Relaxed structures from a DFT study of interstitial H in GaN (P63mc)

They can include metastable forms, forms that only their symmetry keeps from distorting, and reference structures, such as a clean host or a free molecule. Many lattices were held, and may come from another functional. Learned potentials proposed many of the starting structures, and made any amorphous part.

A supercell with the defect (78 Ga, 1 H and 78 N atoms, net moment 1 μB), relaxed in HSE06:
157
Lattice="11.1438 -2.7574 5.1846 -1.592 -8.2721 10.3692 6.3679 -5.5148 -10.3692" pbc="T T T"
N 7.958 -6.438 -8.417
Ga 6.367 -7.355 -7.779
N 6.369 -7.352 -5.826
N 9.553 -7.352 -5.826
N 12.737 -7.351 -5.826
N 4.777 -4.595 -5.824
Ga 6.366 -9.191 -5.191
Ga 4.778 -6.434 -5.186
Ga 7.961 -6.437 -5.184
Ga 11.144 -6.436 -5.184
N 6.365 -9.189 -3.239
N 9.553 -9.191 -3.238
N 12.74 -9.189 -3.239
N 15.92 -9.192 -3.232
N 4.776 -6.434 -3.232
N 7.961 -6.436 -3.23
N 11.143 -6.435 -3.231
N 3.184 -3.677 -3.232
N 6.368 -3.678 -3.23
Ga 4.779 -10.11 -2.595
Ga 7.958 -10.108 -2.607
Ga 11.148 -10.108 -2.606
Ga 14.328 -10.11 -2.595
Ga 6.368 -7.353 -2.595
Ga 9.552 -7.355 -2.593
Ga 12.736 -7.353 -2.594
Ga 15.917 -7.353 -2.594
Ga 4.776 -4.596 -2.594
Ga 7.96 -4.597 -2.594
N 7.943 -10.099 -0.66
N 11.164 -10.1 -0.66
N 6.371 -12.866 -0.64
N 4.773 -10.11 -0.64
N 14.333 -10.11 -0.64
N 3.184 -7.353 -0.64
N 9.553 -7.356 -0.638
N 6.366 -7.349 -0.64
N 12.739 -7.349 -0.64
N 4.776 -4.595 -0.639
N 7.962 -4.597 -0.639
N 11.145 -4.596 -0.64
N 3.183 -1.842 -0.641
Ga 4.778 -11.949 -0.002
Ga 7.968 -11.945 -0.008
Ga 11.137 -11.945 -0.008
Ga 14.327 -11.948 -0.002
Ga 3.185 -9.191 0
Ga 6.363 -9.188 -0.005
Ga 9.553 -9.2 -0.007
Ga 12.743 -9.188 -0.005
Ga 4.775 -6.433 -0.002
Ga 7.961 -6.436 -0.003
Ga 11.144 -6.435 -0.002
Ga 14.329 -6.432 -0.002
Ga 3.183 -3.678 -0.003
Ga 6.369 -3.679 -0.003
Ga 9.552 -3.677 -0.002
Ga 1.594 -0.918 -0.002
H 9.553 -11.03 0.907
N 9.552 -14.707 1.95
N 7.943 -11.959 1.97
N 11.16 -11.959 1.97
N 4.772 -11.95 1.953
N 14.332 -11.949 1.952
N 3.184 -9.191 1.954
N 6.367 -9.191 1.951
N 9.552 -9.173 1.971
N 12.737 -9.191 1.952
N 1.592 -6.434 1.953
N 4.776 -6.434 1.952
N 7.958 -6.43 1.952
N 11.146 -6.43 1.953
N 3.184 -3.677 1.952
N 6.368 -3.676 1.952
N 9.553 -3.677 1.952
Ga 6.353 -12.877 2.599
Ga 9.552 -12.874 2.599
Ga 12.751 -12.876 2.598
Ga 4.776 -10.111 2.59
Ga 7.955 -10.107 2.599
Ga 11.15 -10.107 2.599
Ga 14.329 -10.111 2.59
Ga 3.185 -7.353 2.59
Ga 6.368 -7.352 2.589
Ga 12.736 -7.353 2.59
Ga 9.552 -7.335 2.598
Ga 1.592 -4.596 2.59
Ga 4.776 -4.595 2.589
Ga 7.96 -4.593 2.589
Ga 11.147 -4.593 2.59
Ga 3.184 -1.839 2.589
Ga 6.369 -1.838 2.589
N 14.33 -15.626 4.545
N 9.552 -12.869 4.55
N 1.593 -10.11 4.543
N 4.778 -10.111 4.544
N 11.145 -10.11 4.55
N 3.185 -7.353 4.543
N 6.37 -7.353 4.543
N 12.735 -7.354 4.545
N 1.592 -4.595 4.543
N 4.778 -4.595 4.542
N 7.962 -4.595 4.543
N 11.146 -4.594 4.545
N 6.365 -12.87 4.551
N 12.739 -12.87 4.551
N 7.959 -10.11 4.55
N 9.552 -7.348 4.551
Ga 12.738 -14.708 5.184
Ga 11.145 -11.95 5.184
Ga 4.775 -11.949 5.185
Ga 7.958 -11.95 5.184
Ga 3.185 -9.193 5.179
Ga 6.367 -9.19 5.185
Ga 9.552 -9.189 5.184
Ga 12.737 -9.191 5.185
Ga 1.592 -6.434 5.178
Ga 4.777 -6.434 5.178
Ga 7.959 -6.432 5.185
Ga 11.146 -6.432 5.184
Ga 3.185 -3.676 5.179
Ga 6.37 -3.675 5.179
Ga 9.554 -3.677 5.182
N 12.735 -14.706 7.138
N 7.959 -11.949 7.138
N 11.144 -11.95 7.138
N 3.185 -9.197 7.131
N 6.368 -9.191 7.139
N 9.551 -9.192 7.137
N 1.593 -6.434 7.131
N 4.777 -6.434 7.131
N 7.958 -6.434 7.138
N 11.143 -6.435 7.138
Ga 9.552 -12.868 7.775
Ga 12.736 -12.868 7.774
Ga 1.593 -10.111 7.774
Ga 4.776 -10.111 7.775
Ga 7.96 -10.111 7.776
Ga 11.143 -10.111 7.774
Ga 0.003 -7.352 7.774
Ga 3.185 -7.357 7.762
Ga 6.367 -7.352 7.776
Ga 9.55 -7.353 7.774
N 4.779 -10.114 9.729
N 7.961 -10.11 9.73
N 11.144 -10.111 9.728
N 3.185 -7.375 9.709
N 6.367 -7.352 9.73
N 9.551 -7.354 9.728
Ga 11.145 -11.949 10.366
Ga 3.185 -9.199 10.364
Ga 6.368 -9.191 10.367
Ga 9.552 -9.191 10.367
N 11.146 -11.947 12.321
N 6.371 -9.195 12.322
N 9.554 -9.192 12.322
Ga 7.963 -10.113 12.959
